Relaxed structures from a DFT study of NHN adsorbed on Ru(10-15)

They can include metastable forms and reference structures, such as a clean host or a free molecule. Learned potentials proposed many of the starting structures, and made any amorphous part.

A slab (HN2Ru80), relaxed in rev-vdW-DF2 with the first 40 atoms held:
83
Lattice="12.5651 0 0 -1.1695 10.7792 0 0 0 22.5" pbc="T T F"
Ru 6.883 0.747 6
Ru 6.591 3.442 6
Ru 6.299 6.136 6
Ru 6.006 8.831 6
Ru 0.308 0.034 6.134
Ru 0.016 2.728 6.134
Ru -0.276 5.423 6.134
Ru -0.569 8.118 6.134
Ru 4.544 1.856 6.804
Ru 4.252 4.551 6.804
Ru 3.96 7.246 6.804
Ru 3.667 9.941 6.804
Ru 10.535 1.143 6.937
Ru 10.242 3.838 6.937
Ru 9.95 6.533 6.937
Ru 9.657 9.227 6.937
Ru 2.498 0.271 7.607
Ru 2.205 2.966 7.607
Ru 1.913 5.661 7.607
Ru 1.621 8.355 7.607
Ru 8.196 2.252 7.741
Ru 7.903 4.947 7.741
Ru 7.611 7.642 7.741
Ru 7.318 10.337 7.741
Ru 0.159 1.381 8.411
Ru -0.134 4.075 8.411
Ru -0.426 6.77 8.411
Ru -0.718 9.465 8.411
Ru 6.149 0.667 8.544
Ru 5.857 3.362 8.544
Ru 5.564 6.057 8.544
Ru 5.272 8.752 8.544
Ru 10.385 2.49 9.214
Ru 10.092 5.185 9.214
Ru 9.8 7.88 9.214
Ru 9.508 10.574 9.214
Ru 3.81 1.777 9.348
Ru 3.518 4.471 9.348
Ru 3.225 7.166 9.348
Ru 2.933 9.861 9.348
Ru 8.348 0.906 10.006
Ru 8.05 3.6 10.012
Ru 7.735 6.293 9.982
Ru 7.466 8.991 10.011
Ru 1.767 0.19 10.115
Ru 1.478 2.887 10.116
Ru 1.182 5.579 10.119
Ru 0.889 8.278 10.117
Ru 5.993 2.003 10.798
Ru 5.713 4.723 10.81
Ru 5.42 7.392 10.811
Ru 5.116 10.109 10.794
Ru 11.967 1.299 10.939
Ru 11.684 4.002 10.944
Ru 11.401 6.69 10.931
Ru 11.103 9.377 10.942
Ru 3.927 0.431 11.638
Ru 3.644 3.119 11.645
Ru 3.337 5.816 11.644
Ru 9.623 2.415 11.734
Ru 9.369 5.045 11.739
Ru 9.063 7.861 11.739
Ru 3.051 8.508 11.651
Ru 8.747 10.485 11.737
Ru 1.567 1.534 12.327
Ru 1.298 4.213 12.334
Ru 0.999 6.926 12.323
Ru 0.712 9.631 12.333
Ru 7.558 0.822 12.473
Ru 7.234 3.47 12.476
Ru 6.64 8.944 12.473
Ru 6.972 6.213 12.593
Ru 11.9 2.647 13.086
Ru 11.594 5.384 13.133
N 8.94 6.424 13.14
Ru 11.306 8.009 13.134
Ru 11.022 10.745 13.085
Ru 5.311 1.938 13.236
Ru 5.023 4.635 13.235
Ru 4.73 7.332 13.237
Ru 4.429 10.025 13.231
N 10.035 6.542 14.02
H 9.728 6.502 15.002
